Relaxed surfaces of CaRh2B2 (Fddd)

Miller indices refer to the conventional cell with roughly a = 5.8 Å, b = 9.2 Å, c = 10.6 Å. A slab's termination, or an adsorbate's site, needn't be the most stable one. Unless it was free, the lattice is the bulk crystal's, which may come from another functional.

A (111) slab with O added as an adsorbate (B16Ca8ORh16), relaxed in RPBE with the first 20 atoms held:
41
Lattice="3.9285 5.8878 0 -7.1613 5.8878 0 0 0 22.9912" pbc="T T F"
Ca -1.362 1.402 6.358
Ca -2.978 7.29 6.358
B -2.766 3.862 6.756
B -4.382 9.75 6.756
Rh 1.387 2.429 6.915
Rh -0.229 8.317 6.915
B -5.469 6.472 7.679
B 0.076 6.472 7.679
Rh -1.315 4.799 7.844
Rh -2.932 10.687 7.844
Rh -4.109 4.952 7.967
Rh 1.436 4.952 7.967
B 0.024 3.272 8.235
B -1.592 9.16 8.235
Rh 0.226 1.384 9.142
Rh -1.391 7.272 9.142
B -2.676 5.605 9.318
B 2.868 5.605 9.318
Ca -2.535 2.567 9.677
Ca -4.151 8.455 9.677
Ca -5.323 4.88 10.809
Ca 0.218 4.873 10.824
B 0.37 1.846 11.196
B -1.266 7.744 11.168
Rh -2.538 6.069 11.347
Rh 3.008 6.05 11.33
B -3.985 10.051 12.249
B -2.343 4.183 12.26
Rh 0.161 8.396 12.513
Rh -1.025 2.629 12.618
Rh -5.396 8.397 12.578
Rh -2.63 8.538 12.645
B -4.019 6.883 12.807
B 1.536 6.88 12.763
Rh 1.873 5.08 13.55
Rh -3.716 5.032 13.564
B -1.174 9.467 13.734
B 0.319 3.525 13.926
Ca -6.515 5.998 14.109
Ca -0.987 6.06 14.223
O 0.309 4.284 15.024

A (111) slab with O added as an adsorbate (B16Ca8ORh16), relaxed in RPBE with the first 20 atoms held:
41
Lattice="3.9285 5.8878 0 -7.1613 5.8878 0 0 0 22.9912" pbc="T T F"
Ca -1.362 1.402 6.358
Ca -2.978 7.29 6.358
B -2.766 3.862 6.756
B -4.382 9.75 6.756
Rh 1.387 2.429 6.915
Rh -0.229 8.317 6.915
B -5.469 6.472 7.679
B 0.076 6.472 7.679
Rh -1.315 4.799 7.844
Rh -2.932 10.687 7.844
Rh -4.109 4.952 7.967
Rh 1.436 4.952 7.967
B 0.024 3.272 8.235
B -1.592 9.16 8.235
Rh 0.226 1.384 9.142
Rh -1.391 7.272 9.142
B -2.676 5.605 9.318
B 2.868 5.605 9.318
Ca -2.535 2.567 9.677
Ca -4.151 8.455 9.677
Ca 0.227 4.864 10.787
Ca -5.336 4.931 10.857
B 0.338 1.871 11.171
B -1.22 7.749 11.16
Rh -2.504 6.058 11.342
Rh 2.987 6.064 11.352
B -4.063 10.02 12.246
B -2.346 4.169 12.292
Rh -5.338 8.285 12.485
Rh 0.192 8.419 12.527
Rh -2.59 8.557 12.615
Rh -0.971 2.666 12.653
B -3.945 6.858 12.74
B 1.567 6.876 12.761
Rh 1.613 4.907 13.44
Rh -3.703 5.055 13.586
B -1.179 9.509 13.712
Ca -0.949 6.121 14.092
B 0.643 3.021 14.25
Ca -6.718 6.06 14.325
O 0.467 2.261 15.291
